Relaxed structures from a DFT study of Fe on Si's site in SiO2 (P3221)

They can include metastable forms and reference structures, such as a clean host or a free molecule. Learned potentials proposed many of the starting structures, and made any amorphous part.

A periodic cell (FeO96Si47, charge +1, net moment 3 μB), relaxed in HSE06:
144
Lattice="-12.4556 4.3147 0 -2.4911 -12.9442 0 7.4733 4.3147 10.9336" pbc="T T T"
Si -13.633 -6.355 0.014
Si -8.678 -6.366 0.029
Si -3.674 -6.365 0.009
Si -11.159 -2.065 0.008
Si -8.684 2.278 0.02
O -4.74 -10.431 0.702
O -12.217 -6.091 0.732
O -7.244 -6.109 0.708
O -2.255 -6.105 0.726
O -9.73 -1.797 0.705
O -4.759 -1.786 0.674
O -7.235 2.506 0.678
O -12.221 2.572 0.686
O -2.249 -11.151 1.119
O -9.738 -6.835 1.146
O -4.749 -6.832 1.118
O -12.218 -2.526 1.135
O -7.241 -2.523 1.112
O -2.26 -2.486 1.082
O -4.751 1.803 1.089
O -9.737 1.853 1.155
Si -3.673 -10.897 1.823
Si -6.171 -6.57 1.823
Si -1.186 -6.572 1.837
Si -8.662 -2.256 1.822
Si -3.684 -2.243 1.79
Si -11.18 2.106 1.823
Si -6.171 2.055 1.808
Si -11.162 -6.56 1.855
O -6.656 -7.932 2.527
O -9.14 -3.62 2.532
O -4.159 -3.613 2.499
O 0.773 -3.585 2.49
O -6.65 0.688 2.51
O -1.674 0.687 2.526
O -11.664 -7.915 2.563
O -1.677 -7.928 2.556
O -3.544 -9.74 2.943
O -6.034 -5.411 2.937
O -8.526 -1.102 2.94
O -3.563 -1.095 2.913
O -6.041 3.215 2.919
O -11.02 -5.401 2.971
O -1.044 -5.425 2.967
O 1.392 -1.075 2.959
Si -7.597 -8.63 3.636
Si -5.094 -4.297 3.617
Si -0.122 -4.285 3.625
Si -7.579 0.002 3.637
Si -2.627 -0.001 3.632
Si -2.606 -8.648 3.653
Si -10.057 -4.314 3.659
Si -10.109 4.324 3.671
O -8.537 -7.529 4.342
O -6.019 -3.205 4.345
O -8.516 1.108 4.336
O -3.573 1.103 4.322
O -3.556 -7.555 4.383
O -10.971 -3.184 4.383
O -1.063 -3.218 4.373
O 1.403 1.098 4.394
O -4.153 -5.009 4.737
O 0.878 -4.945 4.72
O -1.681 -9.316 4.791
O -9.121 -5.004 4.773
O -6.646 -0.69 4.756
O -1.709 -0.697 4.761
O -9.171 3.617 4.774
O -4.172 3.623 4.754
Si -3.735 -6.378 5.446
Si 1.448 -6.267 5.406
Si -3.699 2.249 5.448
Si -8.654 -6.382 5.467
Si -6.137 -2.044 5.46
Si -1.197 -2.044 5.473
Si -8.667 2.251 5.462
Si 1.285 2.259 5.501
O -2.204 -6.048 6.078
O -4.703 -1.783 6.143
O -9.606 -1.704 6.127
O -2.267 2.493 6.148
O -7.219 -6.142 6.168
O 0.235 -1.76 6.159
O -7.255 2.522 6.183
O 2.716 2.53 6.188
O -4.711 -6.79 6.64
O 0.386 -6.684 6.623
O 2.712 -2.555 6.563
O -7.173 -2.516 6.608
O -2.233 -2.52 6.617
O -4.76 1.792 6.57
O 0.224 1.833 6.642
O -7.237 6.112 6.582
Si -6.174 -6.565 7.317
Fe -1.171 -6.602 7.289
Si -3.676 -2.262 7.289
Si 1.299 -2.25 7.262
Si -8.601 -2.234 7.289
Si -1.238 2.017 7.29
Si -6.175 2.065 7.289
Si 3.796 2.055 7.289
O 3.283 -7.906 7.937
O 0.763 -3.629 7.939
O -1.879 -7.99 7.955
O -4.174 -3.641 7.962
O -1.708 0.639 7.971
O -6.645 0.704 8.008
O 3.308 0.694 7.997
O -4.126 5.004 8.015
O -6.067 -5.398 8.42
O 3.957 -5.42 8.431
O -3.578 -1.133 8.436
O 1.456 -1.133 8.411
O -6.03 3.23 8.395
O 3.925 3.228 8.39
O -1.133 -5.43 8.501
O -1.194 3.152 8.452
Si 2.383 -8.613 9.077
Si -5.105 -4.3 9.106
Si -0.082 -4.268 9.133
Si -7.571 0.014 9.131
Si -2.634 -0.022 9.118
Si 2.38 -0.011 9.111
Si -5.09 4.317 9.116
Si -0.279 4.243 9.172
O 1.435 -7.517 9.788
O -6.015 -3.183 9.817
O -1.058 -3.223 9.842
O 3.93 -3.205 9.825
O -3.552 1.096 9.822
O 1.421 1.083 9.805
O -6.02 5.436 9.804
O -1.138 5.396 9.858
O -4.155 -5.003 10.206
O 0.848 -5.013 10.196
O -1.688 -0.705 10.233
O 3.315 -0.686 10.237
O -4.175 3.614 10.242
O 0.771 3.595 10.195
O 5.821 3.649 10.185
O -6.642 -0.669 10.256
Si 1.319 -6.381 10.925
Si 1.291 2.238 10.919
Si 6.292 2.288 10.907

A periodic cell (FeO96Si47, net moment 4 μB), relaxed in HSE06:
144
Lattice="-12.4556 4.3147 0 -2.4911 -12.9442 0 7.4733 4.3147 10.9336" pbc="T T T"
Si -6.139 -10.681 0.007
Si -8.612 -6.407 0.039
Fe -13.636 -6.34 -0.001
Si -6.194 -2.048 0
O -2.254 -6.156 0.612
O -4.705 -10.429 0.701
O -12.024 -6.288 0.651
O -7.171 -6.109 0.694
O -9.748 -1.812 0.719
O -4.768 -1.807 0.708
O -12.226 2.544 0.711
O -7.233 2.537 0.693
O -4.711 -6.84 1.145
O -12.239 -2.56 1.102
O -7.256 -2.537 1.11
O -2.267 -2.497 1.106
O -9.728 1.819 1.104
O -4.732 1.819 1.117
O -9.582 -6.917 1.227
O -2.192 -11.087 1.373
Si -6.138 -6.576 1.843
Si -1.219 -6.59 1.773
Si -8.67 -2.266 1.83
Si -3.689 -2.254 1.821
Si -11.152 2.061 1.814
Si -6.165 2.072 1.811
Si -3.702 -10.835 1.898
Si -11.04 -6.686 1.871
O -1.711 -7.938 2.505
O -9.157 -3.625 2.544
O -4.155 -3.619 2.538
O -11.632 0.679 2.488
O -6.656 0.708 2.513
O -11.571 -8.02 2.585
O -6.635 -7.934 2.552
O -1.722 0.735 2.558
O -10.985 -5.484 2.944
O -1.095 -5.399 2.858
O -8.514 -1.102 2.935
O -3.558 -1.1 2.941
O -6.031 3.222 2.934
O -3.662 -9.659 3.002
O -6.016 -5.419 2.96
O 1.429 -1.117 2.952
Si -10.086 -4.347 3.645
Si -0.131 -4.332 3.587
Si -7.577 0.006 3.636
Si -7.58 -8.635 3.657
Si -2.633 -8.602 3.651
Si -5.093 -4.3 3.66
Si -2.626 -0.004 3.663
Si -10.089 4.29 3.673
O -11.084 -3.283 4.327
O -6.045 -3.198 4.346
O -1.037 -3.216 4.312
O -8.524 1.097 4.349
O 1.439 1.105 4.346
O -8.521 -7.536 4.364
O -3.514 -7.461 4.358
O -3.575 1.063 4.405
O -1.693 -9.325 4.744
O 0.783 -5.064 4.693
O -6.627 -0.675 4.748
O -1.648 -0.699 4.74
O -9.141 -5.01 4.772
O -4.169 -4.967 4.802
O -9.198 3.598 4.821
O -4.172 3.595 4.777
Si 1.265 -6.416 5.418
Si -1.152 -2.063 5.434
Si -8.665 -6.378 5.477
Si -3.676 -6.335 5.492
Si -6.164 -2.041 5.466
Si -8.668 2.235 5.483
Si -3.698 2.236 5.502
Si 1.289 2.261 5.46
O -9.746 -1.85 6.078
O 0.273 -1.807 6.14
O -7.247 -6.117 6.191
O -2.266 -6.072 6.221
O -4.737 -1.812 6.179
O -7.241 2.525 6.166
O -2.28 2.488 6.219
O 2.708 2.527 6.175
O -2.218 -2.519 6.549
O -4.753 -6.858 6.571
O 0.22 -6.841 6.569
O 2.744 -2.568 6.612
O -7.249 -2.477 6.575
O -4.767 1.784 6.621
O 0.221 1.796 6.578
O -7.255 6.107 6.581
Si -8.698 -2.247 7.236
Si -6.168 -6.594 7.29
Si -1.186 -6.575 7.307
Si -3.639 -2.285 7.264
Si 1.313 -2.263 7.289
Si -1.188 2.041 7.319
Si -6.197 2.059 7.302
Si 3.78 2.067 7.288
O -4.061 -3.692 7.928
O -1.674 -7.948 7.995
O 3.303 -7.916 7.977
O 0.801 -3.617 7.99
O -6.717 0.703 8
O -1.634 0.673 8.048
O 3.303 0.709 8.009
O -4.167 4.991 7.999
O 3.792 -5.354 8.306
O -5.998 -5.439 8.398
O -1.022 -5.448 8.446
O -3.504 -1.145 8.399
O 1.44 -1.094 8.394
O -6.067 3.219 8.414
O -1.054 3.209 8.425
O 3.924 3.231 8.395
Si -5.048 -4.311 9.044
Si -7.762 0.06 9.049
Si 2.382 -8.62 9.098
Si -0.092 -4.326 9.127
Si -2.587 -0.045 9.136
Si 2.347 0.027 9.114
Si -5.102 4.299 9.117
Si -0.125 4.326 9.12
O -6.017 -3.127 9.571
O 3.77 -3.105 9.699
O 1.452 -7.528 9.829
O -1.035 -3.238 9.846
O -3.542 1.051 9.83
O 1.394 1.141 9.782
O -6.022 5.405 9.837
O -1.059 5.453 9.796
O -4.175 -4.967 10.235
O 0.873 -4.998 10.23
O -4.166 3.58 10.214
O 5.821 3.62 10.196
O -1.69 -0.745 10.283
O -6.954 -0.623 10.271
O 3.25 -0.629 10.283
O 0.794 3.649 10.261
Si 3.752 -2.028 10.905
Si -3.686 2.221 10.931
Si 6.287 2.266 10.93
Si -1.188 6.604 10.923

A periodic cell (FeO96Si47, charge -1, net moment 5 μB), relaxed in HSE06:
144
Lattice="-12.4556 4.3147 0 -2.4911 -12.9442 0 7.4733 4.3147 10.9336" pbc="T T T"
Si -6.163 -2.053 0.021
Si -11.168 -2.011 0.031
Si -8.676 2.24 0.018
O -4.769 -10.394 0.713
O -12.245 -6.167 0.702
O -7.232 -6.137 0.721
O -2.257 -6.133 0.714
O -4.749 -1.794 0.745
O -9.744 -1.728 0.719
O -12.217 2.485 0.714
O -7.249 2.552 0.698
O -2.283 -11.131 1.102
O -4.741 -6.87 1.104
O -9.733 -6.848 1.094
O -7.257 -2.484 1.122
O -2.26 -2.545 1.09
O -9.705 1.73 1.148
O -4.765 1.811 1.059
O -12.22 -2.5 1.158
Si -3.694 -10.862 1.823
Si -11.156 -6.594 1.804
Si -6.156 -6.598 1.823
Si -1.196 -6.565 1.85
Si -3.659 -2.267 1.841
Si -8.683 -2.221 1.822
Si -11.134 2.025 1.823
Si -6.174 2.068 1.795
O -6.628 -7.96 2.541
O -9.169 -3.587 2.523
O -11.594 0.64 2.498
O -6.674 0.703 2.487
O -1.676 0.725 2.544
O -11.614 -7.946 2.555
O -1.679 -7.913 2.586
O -4.15 -3.625 2.551
O -3.563 -9.697 2.933
O -11.021 -5.414 2.9
O -6.018 -5.436 2.924
O -1.078 -5.392 2.947
O -8.579 -1.056 2.925
O -3.485 -1.109 2.942
O 1.463 -1.122 2.931
O -6.018 3.203 2.93
Si -10.089 -4.319 3.624
Si -5.129 -4.303 3.647
Si -0.095 -4.311 3.627
Si -7.622 0.036 3.615
Si -7.568 -8.653 3.652
Si -2.638 -8.612 3.68
Si -2.566 -0.01 3.678
Si -10.079 4.307 3.656
O -6.135 -3.214 4.266
O -0.973 -3.144 4.272
O 1.43 1.105 4.338
O -8.538 1.165 4.312
O -8.507 -7.549 4.356
O -3.582 -7.518 4.392
O -11.038 -3.246 4.361
O -3.528 1.074 4.385
O -9.143 -5.03 4.721
O 0.825 -5.026 4.744
O -6.726 -0.673 4.728
O -1.723 -9.339 4.794
O -4.225 -5 4.789
O -1.591 -0.672 4.771
O -9.157 3.646 4.805
O -4.151 3.589 4.766
Si -6.161 -2.036 5.395
Si -8.666 -6.381 5.456
Si -3.732 -6.351 5.508
Si 1.293 -6.387 5.462
Si -1.039 -2.036 5.459
Si -3.66 2.236 5.493
Si 1.275 2.237 5.478
Si -8.62 2.281 5.473
O -4.713 -1.756 5.942
O 0.469 -1.754 6.01
O -7.168 2.537 6.125
O -7.265 -6.112 6.198
O -2.295 -6.101 6.188
O -9.741 -1.826 6.171
O -2.236 2.514 6.187
O 2.696 2.517 6.188
O -7.222 -2.501 6.54
O -4.79 -6.829 6.629
O 0.206 -6.825 6.568
O 0.228 1.745 6.6
O -4.716 1.805 6.63
O -7.268 6.108 6.552
O -1.908 -2.564 6.661
O 2.853 -2.522 6.657
Si 1.377 -2.235 7.25
Si -6.229 -6.625 7.329
Si -1.207 -6.541 7.289
Fe -3.62 -2.361 7.29
Si -8.634 -2.271 7.26
Si -6.162 2.041 7.289
Si -1.191 2.026 7.318
Si 3.785 2.071 7.289
O -4.3 -3.945 7.919
O 0.834 -3.582 7.949
O -6.68 0.671 7.949
O -4.227 4.897 7.921
O -1.668 -7.906 8.011
O -9.1 -3.641 7.979
O -1.698 0.689 8.038
O 3.324 0.718 8.026
O -1.044 -5.379 8.391
O 3.921 -5.437 8.391
O 1.45 -1.08 8.38
O -1.024 3.207 8.408
O 3.944 3.238 8.391
O -6.088 3.16 8.454
O -6.191 -5.598 8.568
O -3.598 -1.112 8.637
Si 2.406 -8.616 9.101
Si -5.193 -4.434 9.12
Si -0.109 -4.26 9.071
Si -7.581 -0.028 9.086
Si 2.384 -0.001 9.122
Si -5.14 4.29 9.106
Si -0.099 4.315 9.116
Si -2.632 0.002 9.184
O 1.475 -7.494 9.785
O -6.098 -3.275 9.809
O -1.032 -3.157 9.79
O 3.948 -3.241 9.813
O -6.054 5.437 9.773
O -1.044 5.4 9.835
O 1.453 1.087 9.857
O -3.529 1.173 9.851
O 0.827 -4.973 10.186
O -6.641 -0.724 10.193
O 3.317 -0.724 10.222
O 0.855 3.619 10.217
O 5.8 3.628 10.241
O -4.267 -5.046 10.306
O -1.624 -0.609 10.313
O -4.215 3.661 10.266
Si 1.303 -6.338 10.899
Si -6.183 -2.099 10.901
Si 3.803 -2.088 10.927
Si -1.184 -2.025 10.932
Si 6.291 2.251 10.923

A periodic cell (FeO96Si47, net moment 4 μB), relaxed in DD-r2SCAN (41.7% exact exchange):
144
Lattice="-12.2604 4.2471 0 -2.4521 -12.7414 0 7.3562 4.2471 10.7833" pbc="T T T"
Si -6.027 -10.491 0.007
Si -8.466 -6.285 0.039
O -11.779 -6.171 0.607
O -2.178 -6.053 0.569
O -7.073 2.508 0.648
O -4.584 -10.269 0.659
O -7.017 -6.014 0.651
O -9.549 -1.784 0.672
O -4.641 -1.77 0.66
O -11.982 2.501 0.661
O -12.005 -2.519 1.123
O -7.091 -2.494 1.129
O -2.18 -2.462 1.127
O -9.525 1.789 1.131
O -4.612 1.787 1.136
O -9.388 -6.813 1.241
O -4.593 -6.734 1.158
O -2.111 -10.914 1.381
Si -1.191 -6.505 1.75
Si -10.851 -6.603 1.846
Si -6.028 -6.496 1.817
Si -8.518 -2.253 1.803
Si -3.614 -2.24 1.794
Si -10.963 2.006 1.79
Si -6.055 2.02 1.785
Si -3.623 -10.692 1.869
O -1.708 -7.853 2.435
O -11.47 0.627 2.419
O -6.576 0.657 2.437
O -11.421 -7.934 2.505
O -6.548 -7.852 2.481
O -9.028 -3.612 2.469
O -4.11 -3.603 2.463
O -1.7 0.676 2.484
O -10.831 -5.439 2.943
O -1.106 -5.351 2.858
O -8.405 -1.125 2.932
O -3.521 -1.123 2.937
O 1.377 -1.139 2.949
O -5.959 3.132 2.931
O -3.624 -9.552 2.993
O -5.945 -5.372 2.954
Si -0.157 -4.26 3.54
Si -7.486 -8.498 3.607
Si -2.619 -8.468 3.601
Si -9.949 -4.277 3.595
Si -5.036 -4.233 3.607
Si -7.484 0.007 3.583
Si -2.606 -0.001 3.612
Si -9.96 4.224 3.621
O -10.928 -3.185 4.227
O -5.971 -3.108 4.248
O -1.047 -3.118 4.213
O -8.414 -7.374 4.263
O -3.49 -7.309 4.261
O -8.417 1.12 4.251
O -3.541 1.097 4.294
O 1.392 1.124 4.255
O -1.685 -9.136 4.717
O -9.017 -4.887 4.745
O 0.745 -4.939 4.673
O -6.542 -0.621 4.717
O -1.65 -0.642 4.724
O -4.12 -4.848 4.767
O -9.069 3.586 4.784
O -4.129 3.587 4.755
Si 1.262 -6.29 5.346
Si -8.512 -6.253 5.401
Si -3.6 -6.212 5.415
Si -6.052 -1.986 5.388
Si -1.123 -2.006 5.362
Si -8.517 2.226 5.403
Si -3.625 2.226 5.424
Si 1.285 2.25 5.387
O -9.545 -1.812 5.96
O 0.315 -1.777 6.021
O -7.077 2.49 6.039
O -7.077 -6.021 6.061
O -2.172 -5.975 6.087
O -4.616 -1.781 6.057
O -2.195 2.45 6.094
O 2.719 2.492 6.05
O -4.621 -6.742 6.527
O 0.272 -6.741 6.519
O -2.136 -2.487 6.499
O -7.091 -2.44 6.517
O 0.271 1.772 6.53
O -7.086 6.013 6.532
O 2.749 -2.521 6.554
O -4.645 1.748 6.562
Si -8.547 -2.236 7.136
Si -6.054 -6.508 7.19
Si -1.15 -6.494 7.203
Si -3.569 -2.274 7.166
Si 1.307 -2.247 7.188
Si -6.086 2.005 7.196
Si -1.154 1.989 7.22
Si 3.739 2.012 7.188
O -1.672 -7.86 7.846
O 3.229 -7.839 7.824
O -4.024 -3.674 7.788
O 0.774 -3.601 7.844
O -6.64 0.654 7.846
O -1.626 0.622 7.903
O 3.232 0.654 7.857
O -4.118 4.874 7.85
O 3.712 -5.319 8.237
O -5.937 -5.385 8.32
O -3.473 -1.167 8.321
O 1.389 -1.112 8.315
O -5.993 3.13 8.329
O -1.065 3.124 8.347
O 3.838 3.138 8.321
O -1.027 -5.399 8.362
Si -5.001 -4.24 8.924
Si 4.595 -4.187 8.922
Si 2.32 -8.484 8.972
Si -0.113 -4.256 9
Si -2.57 -0.045 9.013
Si 2.288 0.026 8.987
Si -5.046 4.234 8.987
Si -0.148 4.261 8.994
O -5.947 -3.041 9.412
O 3.688 -3.021 9.535
O 1.356 1.163 9.614
O -1.065 5.407 9.631
O 1.406 -7.365 9.651
O -1.043 -3.146 9.672
O -3.513 1.072 9.659
O -5.953 5.363 9.657
O 0.839 -4.875 10.128
O -4.136 -4.85 10.129
O -4.122 3.567 10.11
O 0.766 3.634 10.15
O 5.709 3.609 10.096
O -1.683 -0.692 10.181
O -6.854 -0.554 10.163
O 3.183 -0.582 10.169
Fe -6.042 -1.953 10.782
Si 3.707 -1.975 10.753
Si -3.617 2.21 10.781
Si 1.278 2.257 10.781
Si 6.205 2.253 10.777
Si -1.157 6.525 10.775

A periodic cell (FeO96Si47, charge -1, net moment 5 μB), relaxed in DD-r2SCAN (41.7% exact exchange):
144
Lattice="-12.2604 4.2471 0 -2.4521 -12.7414 0 7.3562 4.2471 10.7833" pbc="T T T"
Si -10.978 -1.955 0.028
Si -6.055 -1.994 0.02
Si -8.53 2.231 0.018
O -7.091 2.516 0.65
O -4.644 -10.232 0.666
O -12.006 -6.066 0.656
O -7.067 -6.029 0.668
O -2.173 -6.028 0.666
O -4.627 -1.761 0.693
O -9.541 -1.7 0.669
O -11.979 2.447 0.668
O -2.197 -10.963 1.123
O -4.617 -6.757 1.134
O -9.531 -6.734 1.118
O -2.178 -2.509 1.113
O -7.095 -2.448 1.147
O -4.645 1.782 1.087
O -11.98 -2.454 1.178
O -9.506 1.7 1.168
Si -3.621 -10.719 1.798
Si -10.967 -6.511 1.781
Si -6.049 -6.512 1.798
Si -1.164 -6.479 1.823
Si -3.591 -2.253 1.814
Si -8.533 -2.21 1.798
Si -10.946 1.969 1.798
Si -6.068 2.015 1.772
O -9.047 -3.575 2.449
O -11.433 0.587 2.427
O -6.598 0.654 2.417
O -11.452 -7.863 2.482
O -6.553 -7.875 2.461
O -1.674 -7.828 2.508
O -4.116 -3.608 2.477
O -1.668 0.667 2.472
O -3.53 -9.589 2.93
O -10.875 -5.368 2.902
O -5.959 -5.389 2.928
O -1.087 -5.343 2.945
O -8.471 -1.083 2.927
O -3.457 -1.131 2.939
O 1.417 -1.145 2.927
O -5.955 3.114 2.93
Si -7.479 -8.513 3.599
Si -2.62 -8.478 3.627
Si -9.959 -4.248 3.576
Si -5.079 -4.235 3.599
Si -0.12 -4.239 3.578
Si -7.531 0.035 3.568
Si -2.552 -0.011 3.629
Si -9.944 4.237 3.606
O -6.063 -3.124 4.179
O -0.978 -3.047 4.171
O 1.383 1.121 4.245
O -8.432 1.182 4.224
O -8.397 -7.384 4.257
O -3.549 -7.363 4.294
O -10.892 -3.146 4.259
O -3.497 1.1 4.286
O -9.026 -4.902 4.7
O 0.787 -4.897 4.722
O -6.637 -0.618 4.701
O -1.588 -0.619 4.746
O -4.107 3.58 4.734
O -1.712 -9.153 4.761
O -4.182 -4.881 4.756
O -9.027 3.63 4.771
Si -6.049 -1.977 5.323
Si -8.517 -6.253 5.383
Si 1.285 -6.259 5.388
Si -3.662 -6.23 5.432
Si -1.01 -1.982 5.381
Si -3.592 2.228 5.415
Si 1.269 2.223 5.402
Si -8.475 2.268 5.399
O -4.593 -1.724 5.824
O 0.497 -1.723 5.902
O -9.54 -1.792 6.046
O -7.016 2.5 6.011
O -7.102 -6.008 6.078
O -2.215 -6.001 6.066
O -2.157 2.48 6.067
O 2.701 2.48 6.064
O 0.25 -6.718 6.516
O -7.059 -2.456 6.49
O 0.269 1.719 6.545
O -7.103 6.011 6.502
O -4.672 -6.732 6.57
O -1.833 -2.538 6.587
O 2.844 -2.477 6.595
O -4.601 1.776 6.57
Si -6.116 -6.538 7.227
Si -1.176 -6.458 7.189
Fe -3.547 -2.351 7.189
Si -8.485 -2.254 7.162
Si 1.363 -2.22 7.151
Si -6.054 1.99 7.189
Si -1.163 1.974 7.217
Si 3.74 2.016 7.189
O -4.242 -3.929 7.791
O -8.98 -3.621 7.834
O 0.809 -3.568 7.808
O -6.595 0.625 7.809
O -4.182 4.792 7.784
O -1.664 -7.823 7.863
O -1.7 0.638 7.889
O 3.249 0.663 7.876
O 3.834 -5.386 8.312
O -1.053 -5.33 8.313
O 1.397 -1.1 8.301
O -1.035 3.118 8.332
O 3.857 3.148 8.315
O -6.014 3.079 8.367
O -6.113 -5.539 8.476
O -3.568 -1.131 8.554
Si -0.13 -4.191 8.947
Si 2.343 -8.481 8.977
Si -5.136 -4.363 8.998
Si -7.49 -0.022 8.964
Si 2.317 0.002 8.996
Si -5.084 4.226 8.98
Si -0.127 4.252 8.991
Si -2.62 0.002 9.056
O 1.426 -7.341 9.618
O -6.027 -3.182 9.632
O -1.039 -3.067 9.622
O 3.857 -3.147 9.645
O -5.987 5.385 9.608
O 1.402 1.118 9.678
O -3.504 1.191 9.678
O -1.058 5.363 9.657
O 0.793 -4.856 10.084
O -6.561 -0.669 10.093
O 3.237 -0.667 10.122
O 0.813 3.613 10.12
O 5.693 3.61 10.134
O -4.23 -4.924 10.207
O -1.62 -0.558 10.199
O -4.165 3.645 10.154
Si -6.072 -2.043 10.75
Si 1.295 -6.218 10.752
Si -1.15 -1.966 10.78
Si 3.755 -2.027 10.779
Si 6.206 2.236 10.773

A periodic cell (FeO96Si47, charge +1, net moment 3 μB), relaxed in r2SCAN:
144
Lattice="-12.2978 4.2601 0 -2.4596 -12.7802 0 7.3787 4.2601 10.8319" pbc="T T T"
Si -8.551 -6.254 0.032
Si -3.607 -6.257 0.007
Si -13.444 -6.248 0.01
Si -10.989 -2.004 0.005
Si -8.554 2.285 0.031
O -4.609 -10.287 0.636
O -7.078 -6.026 0.642
O -9.518 -1.768 0.633
O -4.614 -1.753 0.611
O -7.067 2.487 0.616
O -11.981 2.556 0.614
O -11.987 -6.013 0.658
O -2.147 -6.023 0.652
O -2.144 -2.469 1.137
O -4.616 1.751 1.147
O -2.148 -11.024 1.169
O -9.54 -6.768 1.199
O -4.611 -6.762 1.17
O -11.978 -2.499 1.185
O -7.061 -2.519 1.178
O -9.534 1.822 1.221
Si -3.609 -10.791 1.806
Si -11.006 -6.522 1.835
Si -6.071 -6.525 1.806
Si -1.145 -6.525 1.815
Si -8.526 -2.274 1.806
Si -3.607 -2.25 1.777
Si -11.02 2.046 1.806
Si -6.074 1.989 1.796
O -6.596 -7.909 2.442
O -9.047 -3.665 2.433
O -4.127 -3.642 2.414
O 0.729 -3.613 2.391
O -6.604 0.603 2.427
O -1.678 0.608 2.443
O -11.548 -7.898 2.475
O -1.669 -7.907 2.465
O -3.545 -9.672 2.975
O -10.933 -5.401 3.001
O -6 -5.404 2.971
O -1.08 -5.417 2.996
O -8.467 -1.162 2.979
O -3.557 -1.146 2.954
O 1.316 -1.127 2.998
O -6.008 3.107 2.959
Si -7.535 -8.526 3.605
Si -2.605 -8.536 3.616
Si -9.964 -4.271 3.614
Si -5.066 -4.242 3.58
Si -0.162 -4.23 3.581
Si -7.528 -0.006 3.607
Si -2.625 -0.002 3.602
Si -10.025 4.262 3.639
O -8.472 -7.379 4.244
O -5.993 -3.104 4.238
O -8.466 1.14 4.241
O -3.568 1.146 4.228
O -3.549 -7.387 4.266
O -10.87 -3.084 4.251
O -1.102 -3.118 4.263
O 1.336 1.144 4.291
O 0.848 -4.806 4.72
O -1.686 -9.125 4.808
O -9.032 -4.875 4.784
O -4.125 -4.863 4.756
O -6.588 -0.611 4.775
O -1.704 -0.614 4.782
O -9.088 3.632 4.795
O -4.139 3.647 4.774
Si 1.444 -6.157 5.33
Si -8.52 -6.27 5.417
Si -3.654 -6.253 5.393
Si -6.045 -1.989 5.408
Si -1.163 -1.989 5.421
Si -8.543 2.247 5.416
Si -3.627 2.253 5.403
Si 1.291 2.264 5.449
O -2.091 -5.964 5.946
O -7.048 -6.05 6.048
O -4.579 -1.754 6.035
O -9.426 -1.679 6.017
O 0.304 -1.741 6.047
O -2.159 2.475 6.04
O -7.089 2.497 6.064
O 2.76 2.507 6.067
O -4.569 -6.716 6.625
O 0.439 -6.635 6.568
O -7.022 -2.504 6.594
O -2.138 -2.506 6.605
O 2.751 -2.544 6.572
O -4.621 1.755 6.573
O 0.299 1.798 6.641
O -7.066 6.02 6.584
Fe -1.135 -6.553 7.222
Si -6.065 -6.517 7.24
Si -3.61 -2.267 7.222
Si 1.298 -2.267 7.204
Si -8.482 -2.244 7.218
Si -6.076 2.003 7.222
Si -1.194 1.964 7.226
Si 3.769 1.991 7.222
O -4.14 -3.662 7.839
O 0.721 -3.661 7.819
O -9.085 -3.62 7.803
O -1.852 -7.957 7.876
O -6.589 0.619 7.871
O -1.699 0.569 7.851
O 3.238 0.609 7.859
O -4.092 4.866 7.872
O -6.023 -5.393 8.396
O 3.855 -5.413 8.404
O -3.57 -1.171 8.409
O 1.384 -1.181 8.396
O -5.998 3.128 8.38
O -1.212 3.064 8.427
O 3.827 3.124 8.376
O -1.169 -5.431 8.497
Si 2.312 -8.506 8.994
Si -5.075 -4.248 9.023
Si -7.517 0.008 9.041
Si -2.634 -0.019 9.036
Si 2.311 -0.016 9.026
Si -5.054 4.262 9.028
Si -0.137 -4.222 9.051
Si -0.309 4.192 9.114
O 1.366 -7.363 9.635
O -5.981 5.427 9.648
O -5.995 -3.092 9.662
O -1.105 -3.119 9.687
O 3.83 -3.112 9.67
O -3.556 1.14 9.669
O 1.359 1.125 9.659
O -1.181 5.383 9.724
O -4.128 -4.864 10.181
O 0.792 -4.881 10.178
O -6.588 -0.597 10.216
O -1.695 -0.622 10.207
O 3.248 -0.612 10.2
O -4.134 3.642 10.203
O 0.728 3.613 10.193
O 5.719 3.675 10.153
Si 1.316 -6.272 10.827
Si 1.302 2.234 10.83
Si 6.239 2.292 10.804
